Relaxed surfaces of AgZn2InS4 (I-4)

Miller indices refer to the conventional cell with roughly a = 5.6 Å, c = 11.1 Å. A slab's termination, or an adsorbate's site, needn't be the most stable one. Unless it was free, the lattice is the bulk crystal's, which may come from another functional.

A (102) slab (6 Ag, 6 In, 24 S and 12 Zn atoms), relaxed in r2SCAN+rVV10 with the first 16 atoms held:
48
Lattice="5.5846 0 0 0 15.7244 0 0 0 24.4318" pbc="T T F"
S 4.164 3.936 11.131
In 2.792 1.876 11.242
Zn 2.792 5.807 11.242
Zn 2.792 9.738 11.242
Ag 2.792 13.67 11.242
S 4.334 15.661 11.234
S 4.043 7.765 11.268
S 4.212 11.592 11.335
S 1.372 9.815 13.096
Ag 0 3.824 13.208
S 1.541 5.815 13.2
In 0 7.755 13.208
Zn 0 11.686 13.208
S 1.251 13.643 13.233
Zn 0 15.617 13.208
S 1.42 1.746 13.301
S 4.026 7.965 6.861
S 4.482 3.98 7.186
S 4.315 15.504 7.213
S 4.141 11.726 7.3
Ag 3.243 1.914 7.739
In 3.21 5.9 7.807
Zn 3.102 9.782 7.781
Zn 3.149 13.745 7.854
Ag 5.324 7.774 9.031
Zn 5.476 15.706 9.144
Zn 5.578 3.806 9.21
S 1.331 13.806 9.207
S 1.27 1.883 9.285
S 1.453 9.694 9.318
In 0.029 11.735 9.288
S 1.351 5.783 9.396
S 3.928 3.806 15.137
S 4.272 11.6 15.125
S 4.163 15.668 15.077
Zn 2.817 5.866 15.183
S 4.169 7.739 15.229
In 2.779 13.602 15.231
Zn 2.729 1.734 15.256
Ag 2.478 9.744 15.447
In 0.357 3.832 16.473
Zn 0.32 7.86 16.701
Zn 0.37 11.547 16.697
Ag 0.432 15.464 16.728
S 1.461 5.905 17.086
S 1.539 1.904 17.221
S 1.552 13.379 17.324
S 1.194 9.666 17.582

A (110) slab (6 Ag, 6 In, 24 S and 12 Zn atoms), relaxed in r2SCAN+rVV10:
48
Lattice="7.8978 0 0 0 11.0682 0 0 0 26.2468" pbc="T T F"
S 4.117 0.966 6.804
S 0.292 6.667 6.917
Zn 0.15 8.502 8.032
Zn 3.964 10.367 8.272
In 3.928 2.587 8.492
Zn 0.058 5.539 8.785
S 5.94 9.337 8.893
S 1.882 3.957 9.127
S 5.956 4.149 9.132
S 1.846 9.808 9.07
Ag 3.783 5.465 9.599
Ag 7.309 0.088 9.673
S 3.94 1.587 10.921
S 7.856 6.844 10.925
Zn 6.03 8.327 10.969
In 1.898 8.399 11.094
Zn 2.046 2.978 11.212
S 0.105 1.659 11.33
In 5.939 3.035 11.339
S 4.032 7.148 11.307
S 6.081 9.836 12.81
Ag 3.967 0.133 13.071
Zn 0.015 0.175 13.103
S 2.101 4.294 13.114
Zn 3.934 5.709 13.144
S 1.847 9.828 13.132
Ag 7.88 5.667 13.175
S 5.766 4.302 13.436
S 7.815 1.614 14.939
S 3.844 7.193 14.916
In 5.907 8.569 14.907
Zn 1.903 8.512 15.035
In 2.051 2.865 15.152
S 3.991 1.31 15.321
Zn 5.817 2.793 15.278
S 0.009 7.121 15.326
Ag 4.538 5.622 16.574
Ag 0.166 10.999 16.648
S 2.067 9.491 17.12
S 5.891 9.683 17.115
S 2.103 4.274 17.177
S 5.907 3.803 17.354
Zn 3.891 0.005 17.462
In 0.021 8.121 17.755
Zn 7.882 4.833 17.975
Zn 3.799 2.967 18.215
S 3.657 1.133 19.329
S 7.73 6.5 19.443

A (103) slab (8 Ag, 8 In, 32 S and 16 Zn atoms), relaxed in r2SCAN+rVV10 with the first 22 atoms held:
64
Lattice="10.4209 0 0 2.9928 10.7608 0 0 0 26.7132" pbc="T T F"
S 2.321 3.727 11.342
S 3.817 9.107 11.342
Zn 4.435 4.563 11.817
Zn 5.932 9.943 11.817
S 5.945 2.845 12.226
S 7.441 8.225 12.226
Zn 8.149 3.53 12.587
Zn 9.646 8.91 12.587
S 9.502 1.68 13.041
S 10.999 7.06 13.041
Ag 1.442 2.497 13.357
Ag 2.939 7.877 13.357
S 2.912 0.488 13.739
S 4.409 5.869 13.739
In 5.157 1.464 14.126
In 6.653 6.845 14.126
S 8.252 4.975 14.42
S 9.749 10.356 14.42
Zn 8.871 0.431 14.896
Zn 10.367 5.812 14.896
S 1.455 4.093 15.304
S 2.952 9.474 15.304
S 2.842 3.265 7.453
S 4.515 8.481 7.463
S 6.83 2.585 7.896
S 8.452 7.918 7.929
Ag 3.459 10.526 7.943
In 4.884 3.955 8.393
In 6.562 9.29 8.489
S 11.884 6.864 9.026
Zn 8.55 3.173 9.141
S 10.312 1.677 9.196
Zn 10.252 8.417 9.169
Zn 2.158 2.396 9.411
Zn 3.611 7.624 9.474
S 3.586 0.476 9.963
Ag 5.98 1.497 10.048
S 5.125 5.839 9.966
Ag 7.503 6.866 10.06
S 8.857 4.753 10.695
S 10.326 10.11 10.658
In 11.199 5.618 11.046
In 9.635 0.186 11.117
Zn 3.617 4.812 15.726
Zn 5.128 10.156 15.671
S 5.127 2.999 16.058
S 6.588 8.363 16.08
Ag 7.456 3.986 16.747
S 10.287 7.213 16.733
Ag 8.905 9.393 16.736
S 8.852 1.799 16.778
In 12.607 7.982 17.247
In 11.11 2.839 17.346
S 2.381 0.937 17.432
Zn 4.655 1.401 17.595
S 3.764 6.128 17.603
Zn 5.965 6.718 17.563
Zn 8.028 0.243 18.28
Zn 9.523 5.636 18.311
S 7.335 5.467 18.736
Ag 3.869 10.448 18.744
S 5.864 0.043 18.795
S 10.984 4.238 19.246
S 12.277 9.365 19.268

A (101) slab (3 Ag, 3 In, 12 S and 6 Zn atoms), relaxed in r2SCAN+rVV10 with the first 10 atoms held:
24
Lattice="5.5846 0 0 -2.7923 6.1986 0 0 0 28.7187" pbc="T T F"
S -1.251 5.569 11.547
Ag 2.792 3.683 12.186
S 4.212 1.742 12.933
Zn 0 6.153 13.432
S 1.251 4.29 14.083
Zn 0 2.425 14.679
S 1.372 0.615 15.167
In 2.792 4.895 15.925
S -1.251 3.053 16.533
Ag 2.792 1.167 17.172
S -1.121 4.196 7.666
Ag 2.849 5.849 7.96
Zn 3.122 2.868 8.85
S 3.956 0.745 9.155
Zn -0.118 4.997 9.595
S 1.314 3.202 10.159
In 0.035 1.225 11.015
S 1.458 5.442 17.883
Zn 0.022 3.72 18.465
S 1.147 1.74 19.009
Zn 2.766 6.003 19.834
S -1.325 4.287 20.24
In 3.17 2.122 20.362
S 4.123 0.306 21.492
